Relaxed structures from a DFT study of an O vacancy in a stack of amorphous SiO2 between TaN(001) electrodes with 4.0 more O per nm²

They can include metastable forms and reference structures, such as a clean host or a free molecule. Learned potentials proposed many of the starting structures, and made any amorphous part.

A periodic cell (N65O103Si47Ta65), relaxed in r2SCAN:
280
Lattice="11.2093 0 0 0 11.2093 0 0.1542 0.5646 28.8184" pbc="T T T"
N 6.057 4.234 0.032
N 7.794 6.808 0.047
N 0.095 0.78 0.052
Ta 10.876 2.953 0.126
N 1.782 3.397 0.149
N 3.474 6.027 0.098
Ta 10.051 7.343 0.147
Ta 7.26 8.95 0.094
Ta 9.182 0.293 0.229
Ta 2.273 1.127 0.228
N 10.424 5.099 0.164
Ta 1.341 5.63 0.29
N 8.254 4.703 1.582
Ta 5.291 8.624 2.031
Ta 4.25 1.738 2.139
N 6.498 2.031 2.057
N 4.096 3.955 2.09
N 5.572 6.395 2.108
Ta 2.687 10.3 2.079
Ta 8.638 2.654 2.211
N 10.907 2.886 2.249
Ta 3.319 6.007 2.237
Ta 0.999 7.574 2.198
N 3.126 8.156 2.205
Ta 9.636 9.535 2.172
Ta 6.841 10.945 2.179
N 8.902 0.455 2.292
Ta 11.122 0.633 2.265
Ta 1.984 3.292 2.3
Ta 6.249 4.255 2.287
N 1.155 5.318 2.326
Ta 7.795 6.676 2.296
N 9.949 7.277 2.288
N 7.537 8.858 2.264
N 0.619 9.761 2.317
N 4.737 10.793 2.279
N 2.062 1.153 2.373
Ta 10.208 5.024 2.355
Ta 6.539 2.238 4.244
N 4.495 1.555 4.326
Ta 10.672 2.962 4.33
Ta 3.869 3.697 4.287
Ta 5.787 6.401 4.283
N 5.101 8.45 4.257
N 2.647 10.266 4.338
N 6.991 11.233 4.327
N 0.148 0.902 4.406
Ta 8.225 4.648 4.394
Ta 1.417 5.625 4.405
N 3.631 5.885 4.437
Ta 9.893 7.06 4.369
N 0.754 7.739 4.396
N 9.485 9.256 4.397
Ta 9.211 0.248 4.472
N 8.633 2.423 4.49
N 1.642 3.429 4.485
Ta 2.961 8.006 4.542
Ta 7.267 8.997 4.481
Ta 4.853 10.585 4.51
Ta 2.311 1.308 4.596
N 6.015 4.293 4.565
N 7.825 6.834 4.622
Ta 0.419 9.909 4.571
N 10.447 5.039 4.66
Ta 4.194 1.694 6.531
N 6.405 1.975 6.476
Ta 5.364 8.654 6.506
Ta 6.864 10.982 6.523
N 8.951 0.466 6.573
Ta 11.153 0.608 6.581
Ta 1.898 3.241 6.64
N 3.938 3.888 6.57
N 8.241 4.626 6.572
Ta 3.363 6.041 6.619
N 10.055 7.237 6.645
Ta 1.071 7.594 6.595
Ta 9.508 9.513 6.611
Ta 2.49 10.179 6.553
N 2.056 1.072 6.74
N 10.834 2.839 6.732
N 1.313 5.408 6.717
N 5.654 6.407 6.696
N 3.236 8.177 6.694
N 7.513 8.796 6.674
N 4.647 10.753 6.671
Ta 8.55 2.57 6.777
Ta 6.041 4.208 6.815
N 0.418 9.655 6.808
Ta 10.437 5.007 6.945
Ta 7.912 6.674 6.876
Ta 6.548 2.248 8.643
N 4.345 1.661 8.677
N 5.213 8.54 8.681
N 2.58 10.249 8.734
N 6.873 11.192 8.684
Ta 9.048 0.203 8.76
N 11.222 0.719 8.782
Ta 8.33 4.657 8.811
N 3.461 5.937 8.758
Ta 9.898 7.168 8.801
N 0.931 7.583 8.781
Ta 2.986 8.12 8.837
N 9.509 9.288 8.792
Ta 4.854 10.645 8.805
Ta 2.209 1.234 8.888
N 8.73 2.457 8.921
N 1.844 3.33 8.855
Ta 4.122 3.854 8.899
Ta 7.32 8.995 8.878
Ta 10.83 2.963 9.043
Ta 5.671 6.358 8.977
Ta 0.453 9.83 8.966
N 6.244 4.329 9.089
Ta 1.225 5.376 9.071
N 7.76 6.84 9.082
N 10.336 5.093 9.28
O 8.768 11.343 10.631
O 3.204 8.317 10.705
O 4.658 10.848 10.711
O 2.465 1.099 10.775
O 4.22 3.701 10.835
O 5.249 6.679 10.849
O 7.092 9.044 10.763
O 0.245 9.52 10.85
O 11.03 2.478 10.998
O 1.509 5.498 11.021
O 9.549 7.685 11.426
Si 3.665 0.49 11.676
O 6.729 3.164 11.738
O 9.142 3.886 11.73
Si 4.238 7.604 11.729
Si 5.115 3.132 12.042
Si 10.511 8.95 12.024
O 7.556 5.747 12.156
Si 8.574 11.224 12.207
Si 10.066 2.651 12.271
Si 6.642 9.197 12.307
O 4.557 1.648 12.384
Si 7.77 4.172 12.54
Si 2.045 5.662 12.538
O 5.111 8.719 12.548
Si 8.505 6.989 12.574
O 9.021 1.461 12.719
O 3.252 6.757 12.684
O 9.619 10.095 12.699
O 7.091 10.724 12.7
O 2.942 10.73 12.76
O 2.687 4.357 13.248
O 7.566 8.158 13.151
O 5.196 4.096 13.338
O 0.115 8.346 13.273
O 0.864 5.943 13.602
O 9.504 6.471 13.72
O 10.53 3.026 13.808
O 8.095 3.927 14.126
Si 10.993 6.987 14.104
Si 3.926 4.428 14.276
Si 2.48 10.722 14.279
O 0.983 11.347 14.691
Si 9.345 3.199 14.938
O 2.104 9.325 15.119
O 4.386 5.718 15.152
O 3.622 11.469 15.167
O 3.663 3.22 15.31
O 8.678 1.883 15.656
O 10.953 7.185 15.697
O 6.086 2.217 15.796
Si 0.988 10.258 15.95
O 10.022 3.998 16.199
Si 4.737 2.819 16.444
O 10.808 9.623 16.469
Si 7.369 1.59 16.555
Si 4.781 5.707 16.737
O 7.064 11.211 16.747
O 8.577 7.927 16.763
Si 10.206 8.111 16.793
Si 3.475 11.445 16.794
O 6.035 6.724 17
O 1.916 10.995 17.117
O 5.189 4.19 17.196
O 3.989 1.691 17.337
O 4.522 10.368 17.387
O 3.365 5.981 17.488
Si 10.766 3.644 17.606
O 10.908 1.994 17.706
O 0.992 4.452 17.692
Si 7.226 7.634 17.67
Si 6.066 10.523 17.848
O 7.437 2.237 18.072
O 6.605 9.044 18.113
O 10.726 7.685 18.241
Si 2.248 5.252 18.412
O 9.855 4.117 18.88
Si 0.39 1.206 18.964
O 1.876 1.796 18.965
O 7.713 6.922 19.03
O 6.096 11.48 19.16
O 3.04 4.15 19.318
O 1.667 6.492 19.269
O 0.396 10.82 19.304
Si 7.025 1.565 19.5
Si 0.268 7.225 19.588
Si 2.643 2.739 20.002
O 8.384 1.007 20.183
O 10.86 1.766 20.284
O 10.585 6.14 20.345
O 3.854 1.779 20.45
Si 9.729 4.791 20.354
O 0.476 8.507 20.522
O 6.242 2.544 20.569
Si 7.799 6.745 20.627
O 8.209 5.189 20.792
Si 0.346 10.086 20.777
O 1.659 3.115 21.249
O 7.558 10.012 21.233
O 6.531 7.464 21.445
O 8.854 7.745 21.437
O 10.135 10.52 21.45
Si 8.665 11.193 21.398
Si 5.01 2.011 21.54
Si 0.126 2.663 21.504
O 10.31 3.893 21.56
O 1.6 10.41 21.789
Si 7.587 8.613 22.027
O 5.732 0.807 22.364
O 4.113 2.745 22.726
O 8.356 0.767 22.798
O 11.248 1.765 22.833
Si 2.086 10.328 23.348
Si 6.913 1.05 23.468
O 7.581 9.029 23.583
O 3.038 11.628 23.66
O 2.81 8.958 23.871
Si 3.336 2 23.983
O 6.816 2.553 24.069
O 0.726 10.324 24.201
Si 0.28 2.233 24.349
O 1.879 2.588 24.471
O 10.541 3.544 24.542
O 6.663 11.283 24.706
O 5.636 4.667 25.008
O 3.914 6.755 24.984
O 8.763 7.441 24.993
Si 8.334 9.012 25.016
O 5.081 9.161 24.974
Si 3.68 8.369 25.122
O 4.401 2.248 25.19
O 9.56 10.035 25.151
Si 5.825 3.067 25.26
O 11.115 5.958 25.347
O 10.908 1.143 25.385
Si 11.003 10.726 25.431
Si 5.954 10.271 25.726
Si 10.594 4.48 25.826
Si 4.79 5.729 25.905
Si 9.819 6.743 25.949
O 7.304 9.412 26.277
O 9.163 5.242 26.486
O 3.116 8.621 26.64
O 6.526 2.79 26.708
O 5.759 6.665 26.828
O 5.145 11.097 26.808
O 3.929 4.749 26.89
O 0.417 10.359 26.852
O 11.286 3.68 26.993
O 10.219 7.804 27.023
Ta 8.265 4.996 28.499
Ta 6.599 2.625 28.639
Ta 3.205 8.756 28.573
N 5.334 9.037 28.585
N 2.75 10.816 28.648
N 4.521 2.165 28.719
N 8.856 2.988 28.746
Ta 5.838 7.029 28.739
Ta 4.015 4.317 28.787
N 1.135 8.269 28.771
N 9.566 9.972 28.782
Ta 0.549 10.331 28.788
Ta 4.971 11.137 28.77
N 7.132 11.734 28.791

A periodic cell (N65O103Si47Ta65), relaxed in r2SCAN:
280
Lattice="11.2093 0 0 0 11.2093 0 0.1542 0.5646 28.8184" pbc="T T T"
N 8.554 2.348 0.038
Ta 10.69 2.856 0.035
N 6.013 4.161 0.048
Ta 1.222 5.425 0.043
N 0.878 7.586 0.01
N 11.195 0.725 0.088
N 1.677 3.228 0.074
N 3.354 5.928 0.067
N 7.693 6.795 0.092
Ta 9.896 7.299 0.062
Ta 7.193 8.92 0.106
Ta 9.075 0.203 0.238
Ta 2.219 1.043 0.203
N 10.254 5.066 0.177
N 8.142 4.677 1.604
Ta 5.177 8.572 2.026
Ta 4.147 1.675 2.134
N 6.389 1.993 2.095
N 4.008 3.884 2.077
N 5.487 6.345 2.115
Ta 2.577 10.243 2.063
N 10.783 2.846 2.222
Ta 1.867 3.246 2.236
N 1.069 5.266 2.163
Ta 3.21 5.922 2.208
N 9.886 7.247 2.23
Ta 0.943 7.477 2.235
N 3.025 8.083 2.18
Ta 9.54 9.477 2.155
Ta 6.755 10.899 2.19
N 8.81 0.434 2.283
Ta 11.028 0.593 2.281
Ta 8.525 2.635 2.287
Ta 6.165 4.216 2.279
Ta 10.124 5 2.333
Ta 7.721 6.639 2.314
N 7.423 8.806 2.258
N 0.516 9.693 2.288
N 4.643 10.738 2.275
N 1.961 1.104 2.355
N 5.016 8.391 4.25
N 4.415 1.515 4.313
Ta 6.475 2.195 4.274
Ta 10.589 2.933 4.324
Ta 3.77 3.645 4.256
Ta 1.3 5.566 4.294
Ta 5.701 6.328 4.278
Ta 9.819 7.013 4.339
N 2.554 10.218 4.326
N 6.907 11.195 4.332
Ta 9.127 0.201 4.438
N 0.061 0.88 4.41
Ta 8.144 4.618 4.422
N 3.524 5.837 4.418
N 0.671 7.712 4.41
N 9.387 9.213 4.382
N 8.566 2.384 4.525
N 1.559 3.386 4.457
Ta 2.879 7.962 4.546
Ta 7.171 8.957 4.473
Ta 0.316 9.88 4.534
Ta 4.764 10.541 4.499
Ta 2.227 1.265 4.579
N 5.92 4.234 4.561
N 7.737 6.802 4.623
N 10.363 4.995 4.677
Ta 4.105 1.65 6.511
N 6.313 1.929 6.484
Ta 5.285 8.614 6.497
Ta 2.433 10.172 6.548
Ta 6.782 10.944 6.516
N 8.877 0.426 6.551
Ta 11.079 0.566 6.568
Ta 1.818 3.204 6.629
N 3.856 3.845 6.553
N 8.178 4.596 6.595
Ta 3.283 6.011 6.606
N 9.978 7.19 6.645
Ta 1.002 7.539 6.579
Ta 9.449 9.472 6.606
N 1.97 1.048 6.731
N 10.752 2.801 6.731
N 1.251 5.372 6.684
N 5.571 6.369 6.685
N 3.15 8.159 6.691
N 7.442 8.771 6.667
N 4.581 10.72 6.665
Ta 8.453 2.527 6.774
Ta 5.965 4.163 6.808
N 0.371 9.61 6.761
Ta 10.386 4.968 6.943
Ta 7.827 6.649 6.874
Ta 6.487 2.216 8.646
N 4.278 1.636 8.657
N 3.395 5.909 8.747
N 5.153 8.513 8.673
N 2.511 10.228 8.729
N 6.804 11.15 8.669
Ta 8.987 11.37 8.746
N 11.158 0.687 8.757
N 1.78 3.31 8.846
Ta 8.278 4.631 8.814
Ta 9.825 7.14 8.8
N 0.866 7.551 8.764
Ta 2.92 8.085 8.826
N 9.446 9.251 8.789
Ta 4.776 10.61 8.798
Ta 2.163 1.217 8.884
N 8.668 2.426 8.911
Ta 4.051 3.828 8.888
Ta 7.266 8.951 8.877
Ta 0.376 9.809 8.929
Ta 10.763 2.934 9.017
Ta 5.612 6.335 8.969
N 6.182 4.303 9.072
Ta 1.165 5.347 9.089
N 7.698 6.805 9.094
N 10.281 5.07 9.281
O 8.712 11.303 10.616
O 3.152 8.299 10.692
O 4.62 10.848 10.701
O 2.435 1.098 10.77
O 4.182 3.701 10.824
O 5.193 6.659 10.84
O 7.033 9.021 10.756
O 0.194 9.528 10.815
O 10.993 2.431 10.956
O 1.458 5.465 11.038
O 9.504 7.686 11.407
Si 3.648 0.51 11.671
O 6.71 3.175 11.734
O 9.127 3.872 11.703
Si 4.186 7.591 11.72
Si 5.095 3.158 12.032
Si 10.477 8.949 11.995
Si 10.041 2.622 12.23
O 7.545 5.737 12.158
Si 8.531 11.205 12.196
Si 6.592 9.182 12.303
O 4.547 1.669 12.365
Si 7.77 4.163 12.537
O 5.061 8.705 12.536
Si 2.002 5.647 12.559
Si 8.476 6.992 12.572
O 8.977 1.45 12.68
O 3.201 6.752 12.681
O 9.584 10.083 12.692
O 7.047 10.708 12.69
O 2.959 10.77 12.784
O 7.52 8.149 13.144
O 0.121 8.338 13.206
O 5.179 4.137 13.315
O 2.667 4.361 13.281
O 0.827 5.939 13.628
O 10.548 2.985 13.749
O 9.484 6.5 13.72
O 8.13 3.911 14.115
Si 10.974 7.024 14.092
Si 3.927 4.449 14.288
Si 2.508 10.8 14.305
O 1.062 0.33 14.703
Si 9.386 3.147 14.899
O 2.017 9.421 15.099
O 4.389 5.737 15.167
O 3.687 11.447 15.222
O 3.706 3.226 15.309
O 8.707 1.812 15.563
O 10.927 7.302 15.667
O 6.128 2.258 15.844
Si 0.95 10.417 15.928
O 10.105 3.888 16.167
O 10.691 9.835 16.27
Si 7.423 1.558 16.51
Si 4.761 2.846 16.469
Si 10.259 8.305 16.747
O 7.042 11.196 16.692
Si 4.791 5.743 16.755
Si 3.477 11.473 16.847
O 8.665 7.959 16.931
O 6.067 6.747 16.997
O 1.908 11.044 17.137
O 5.191 4.226 17.218
O 3.983 1.736 17.357
O 3.367 6.031 17.501
O 4.521 10.432 17.509
Si 10.786 3.637 17.625
O 1.002 4.468 17.721
Si 7.24 7.647 17.733
O 10.92 2.023 17.947
Si 6.097 10.55 17.865
O 7.659 2.182 18.011
O 11.142 8.165 18.073
O 6.606 9.063 18.119
Si 2.255 5.289 18.432
O 9.777 4.15 18.796
O 1.918 1.879 19.144
O 7.595 6.919 19.118
O 6.276 11.509 19.162
Si 0.409 1.363 19.27
O 3.083 4.23 19.343
O 1.635 6.493 19.313
Si 0.327 7.424 19.44
Si 7.28 1.551 19.457
O 0.426 10.97 19.503
O 10.283 6.483 19.731
Si 2.796 2.824 20.087
O 8.628 0.986 20.168
Si 9.805 5.016 20.154
O 4.093 1.905 20.343
O 6.519 2.585 20.483
O 0.553 8.547 20.56
O 11.018 1.966 20.667
Si 7.854 6.772 20.703
O 8.338 5.226 20.842
Si 0.469 10.114 20.898
O 10.862 4.488 21.232
O 7.743 10.026 21.178
Si 5.288 2.01 21.412
O 1.957 3.178 21.44
Si 8.836 11.202 21.435
O 6.617 7.522 21.544
O 8.943 7.748 21.499
O 10.295 10.533 21.639
Si 0.352 3.115 21.672
O 1.761 10.386 21.862
Si 7.707 8.672 22.053
O 6.02 0.786 22.197
O 4.445 2.63 22.68
O 8.524 0.76 22.84
O 11.148 2.864 23.202
Si 7.053 1.022 23.443
Si 2.344 10.259 23.382
O 3.626 11.28 23.543
O 7.707 9.209 23.567
Si 3.726 1.692 23.828
O 2.861 8.794 23.884
O 2.175 1.952 24.014
O 6.986 2.511 24.089
O 1.062 10.521 24.322
Si 0.783 2.528 24.538
O 6.586 11.275 24.638
O 8.893 7.562 24.856
O 5.707 4.586 25.015
O 3.921 6.623 24.985
O 5.168 8.998 25.034
Si 8.522 9.133 24.97
O 4.575 2.11 25.147
Si 3.739 8.239 25.133
O 9.73 10.21 25.052
Si 5.95 2.994 25.25
O 1.307 3.837 25.33
O 11.146 1.379 25.353
O 10.834 5.786 25.363
Si 11.161 10.945 25.389
Si 6.011 10.203 25.681
Si 4.805 5.606 25.895
Si 9.588 6.611 25.939
O 7.445 9.486 26.223
Si 0.603 4.897 26.36
O 3.117 8.532 26.63
O 6.569 2.725 26.74
O 8.547 5.585 26.661
O 5.168 10.98 26.791
O 3.959 4.604 26.867
O 5.691 6.589 26.853
O 0.376 10.476 26.868
O 10.769 3.722 27.018
O 10.107 7.715 26.999
Ta 8.294 4.949 28.444
Ta 3.165 8.688 28.544
N 5.295 8.934 28.58
N 2.68 10.727 28.63
N 4.451 2.083 28.711
Ta 6.503 2.579 28.654
Ta 5.794 6.909 28.741
N 9.485 9.92 28.746
Ta 4.897 11.052 28.735
Ta 3.939 4.265 28.766
Ta 0.467 10.273 28.779
N 7.032 11.691 28.805

A periodic cell (N65O103Si47Ta65), relaxed in r2SCAN:
280
Lattice="11.2093 0 0 0 11.2093 0 0.1542 0.5646 28.8184" pbc="T T T"
N 0.035 0.695 0.008
N 1.701 3.214 0.029
N 6.08 4.156 0.032
Ta 1.213 5.425 0.038
N 0.892 7.577 0.008
N 6.881 11.152 -0.003
N 8.551 2.297 0.062
Ta 10.784 2.756 0.143
N 3.363 5.92 0.073
N 7.705 6.856 0.108
Ta 9.905 7.355 0.052
Ta 7.208 8.948 0.13
Ta 9.097 0.244 0.239
Ta 2.244 1.003 0.188
N 10.296 5.135 0.203
N 8.182 4.641 1.515
N 6.403 1.999 2.11
N 4.03 3.891 2.077
N 5.504 6.343 2.097
Ta 5.191 8.576 2.054
Ta 2.606 10.227 2.064
Ta 4.165 1.693 2.159
N 10.804 2.854 2.222
Ta 1.873 3.251 2.21
Ta 6.196 4.227 2.241
N 1.08 5.269 2.156
Ta 3.223 5.913 2.211
N 9.896 7.252 2.223
Ta 0.951 7.478 2.232
N 3.042 8.071 2.183
Ta 9.552 9.472 2.167
Ta 6.766 10.905 2.181
N 8.824 0.427 2.289
Ta 11.052 0.579 2.255
N 1.986 1.096 2.336
Ta 8.528 2.644 2.281
Ta 10.124 5.03 2.345
Ta 7.74 6.618 2.276
N 7.436 8.802 2.274
N 0.538 9.683 2.304
N 4.66 10.748 2.289
Ta 5.717 6.307 4.249
N 4.422 1.503 4.323
Ta 6.482 2.188 4.289
Ta 10.598 2.929 4.319
Ta 3.787 3.643 4.258
Ta 1.315 5.558 4.292
Ta 9.837 7.016 4.338
N 5.031 8.365 4.266
N 2.574 10.21 4.323
N 6.917 11.194 4.336
Ta 9.134 0.188 4.444
N 0.06 0.866 4.397
N 1.579 3.383 4.443
Ta 8.16 4.611 4.416
N 3.541 5.834 4.42
N 0.685 7.704 4.415
N 9.406 9.207 4.387
N 8.577 2.377 4.515
N 5.939 4.224 4.543
Ta 2.888 7.951 4.548
Ta 7.181 8.959 4.478
Ta 0.34 9.872 4.547
Ta 4.782 10.522 4.497
Ta 2.231 1.262 4.571
N 7.749 6.797 4.601
N 10.373 4.987 4.675
Ta 4.114 1.648 6.513
N 6.329 1.923 6.487
N 3.868 3.842 6.549
Ta 5.293 8.606 6.5
Ta 2.45 10.183 6.543
Ta 6.814 10.936 6.52
N 8.895 0.432 6.551
Ta 11.089 0.553 6.575
Ta 1.831 3.201 6.624
N 8.186 4.601 6.592
Ta 3.296 6.011 6.608
N 9.987 7.187 6.646
Ta 1.011 7.534 6.584
Ta 9.46 9.469 6.603
N 1.977 1.052 6.73
N 10.763 2.799 6.712
N 1.262 5.367 6.678
N 5.581 6.363 6.685
N 3.155 8.164 6.692
N 7.451 8.761 6.666
N 4.607 10.72 6.662
Ta 8.467 2.538 6.765
Ta 5.974 4.162 6.802
N 0.386 9.603 6.771
Ta 10.395 4.965 6.942
Ta 7.837 6.646 6.869
Ta 6.483 2.215 8.64
N 4.28 1.63 8.655
N 3.404 5.906 8.749
N 5.157 8.509 8.676
N 2.53 10.224 8.728
N 6.813 11.157 8.679
Ta 8.985 11.37 8.747
N 11.165 0.686 8.762
N 1.788 3.303 8.84
Ta 8.289 4.617 8.81
Ta 9.834 7.136 8.799
N 0.873 7.539 8.773
Ta 2.926 8.074 8.826
N 9.456 9.251 8.78
Ta 4.792 10.608 8.801
Ta 2.152 1.199 8.89
N 8.674 2.418 8.904
Ta 4.059 3.823 8.886
Ta 7.267 8.956 8.873
Ta 0.401 9.802 8.928
Ta 10.777 2.93 9.018
Ta 5.624 6.33 8.968
N 6.19 4.3 9.067
Ta 1.17 5.344 9.092
N 7.708 6.801 9.083
N 10.287 5.064 9.28
O 8.729 11.304 10.618
O 3.158 8.294 10.693
O 4.626 10.846 10.704
O 2.438 1.091 10.772
O 4.186 3.7 10.823
O 5.202 6.655 10.839
O 7.044 9.018 10.754
O 0.203 9.524 10.815
O 10.993 2.44 10.963
O 1.462 5.46 11.04
O 9.511 7.685 11.408
Si 3.653 0.506 11.675
O 6.71 3.18 11.743
O 9.127 3.876 11.712
Si 4.194 7.587 11.719
Si 5.094 3.16 12.036
Si 10.484 8.949 11.995
Si 10.042 2.628 12.241
O 7.545 5.742 12.163
Si 8.539 11.206 12.197
Si 6.599 9.182 12.3
O 4.548 1.669 12.367
Si 7.769 4.17 12.545
O 5.069 8.703 12.534
Si 2.006 5.646 12.56
Si 8.482 6.994 12.573
O 8.982 1.451 12.686
O 3.212 6.744 12.68
O 9.592 10.084 12.693
O 7.054 10.709 12.685
O 2.962 10.771 12.791
O 7.529 8.153 13.146
O 0.124 8.342 13.211
O 5.172 4.136 13.323
O 2.662 4.357 13.287
O 0.833 5.945 13.629
O 9.488 6.5 13.72
O 10.54 2.992 13.764
O 8.125 3.92 14.125
Si 10.977 7.026 14.094
Si 3.92 4.447 14.296
Si 2.505 10.799 14.312
O 1.054 0.32 14.709
Si 9.378 3.159 14.915
O 2.022 9.418 15.108
O 4.38 5.735 15.179
O 3.679 11.455 15.228
O 3.694 3.226 15.32
O 8.697 1.827 15.582
O 10.926 7.301 15.671
O 6.112 2.254 15.848
Si 0.951 10.41 15.936
O 10.091 3.9 16.188
O 10.697 9.823 16.292
Si 7.41 1.569 16.524
Si 4.748 2.845 16.48
O 7.043 11.205 16.711
Si 4.78 5.74 16.769
Si 10.242 8.295 16.751
O 8.641 7.964 16.904
Si 3.47 11.475 16.854
O 6.051 6.75 17.015
O 1.903 11.044 17.145
O 5.182 4.223 17.23
O 3.969 1.737 17.37
O 3.356 6.02 17.518
O 4.517 10.433 17.509
Si 10.764 3.653 17.653
O 0.986 4.474 17.746
Si 7.232 7.654 17.732
Si 6.09 10.556 17.876
O 10.888 2.04 17.979
O 7.623 2.206 18.024
O 11.081 8.121 18.098
O 6.601 9.069 18.13
Si 2.243 5.291 18.455
O 9.763 4.175 18.826
O 7.623 6.933 19.112
O 1.888 1.894 19.168
O 6.251 11.521 19.171
Si 0.382 1.369 19.291
O 1.631 6.505 19.326
O 3.058 4.236 19.384
Si 7.244 1.571 19.47
Si 0.313 7.418 19.47
O 0.401 10.972 19.495
O 10.299 6.47 19.837
Si 2.763 2.829 20.124
O 8.601 1.018 20.173
Si 9.774 5.008 20.207
O 4.054 1.903 20.387
O 6.479 2.596 20.501
O 0.55 8.561 20.564
O 11.002 1.935 20.71
Si 7.832 6.794 20.706
O 8.296 5.244 20.863
Si 0.447 10.127 20.896
O 7.714 10.055 21.159
O 10.78 4.434 21.309
Si 5.255 2.031 21.448
Si 8.814 11.222 21.43
O 1.919 3.175 21.479
O 6.579 7.555 21.515
O 8.906 7.775 21.514
O 10.265 10.535 21.629
Si 0.318 3.081 21.727
O 1.74 10.412 21.855
Si 7.662 8.706 22.04
O 5.989 0.813 22.24
O 4.415 2.671 22.71
O 8.507 0.775 22.838
O 11.139 2.817 23.263
Si 2.311 10.296 23.38
Si 7.048 1.05 23.463
O 7.647 9.259 23.549
O 3.564 11.347 23.549
Si 3.707 1.746 23.877
O 2.833 8.838 23.897
O 7.003 2.545 24.097
O 2.183 2.063 24.171
O 1.016 10.572 24.293
Si 0.723 2.504 24.636
O 6.596 11.322 24.68
O 8.873 7.612 24.793
Si 8.478 9.168 24.943
O 5.707 4.61 25.009
O 3.931 6.654 24.96
O 5.149 9.049 25.007
O 9.695 10.227 25.044
Si 3.736 8.268 25.124
O 4.609 2.123 25.171
Si 5.973 3.024 25.265
O 11.092 1.349 25.435
O 10.775 5.838 25.367
Si 11.133 10.918 25.408
O 1.087 3.764 25.563
Si 5.998 10.229 25.691
Si 4.804 5.634 25.881
Si 9.515 6.675 25.911
O 7.423 9.492 26.216
Si 0.407 4.936 26.46
O 8.431 5.702 26.622
O 3.138 8.531 26.635
O 6.591 2.766 26.756
O 3.947 4.634 26.849
O 5.683 6.614 26.846
O 5.154 10.98 26.816
O 0.392 10.395 26.851
O 10.055 7.76 26.985
O 10.375 3.958 27.156
Ta 8.645 4.843 28.336
Ta 3.196 8.676 28.546
N 5.314 8.919 28.631
N 2.688 10.696 28.628
N 4.434 2.083 28.713
Ta 6.437 2.592 28.67
Ta 3.943 4.295 28.749
Ta 5.871 6.838 28.731
N 9.485 9.963 28.743
Ta 0.479 10.267 28.776
Ta 4.905 11.066 28.761
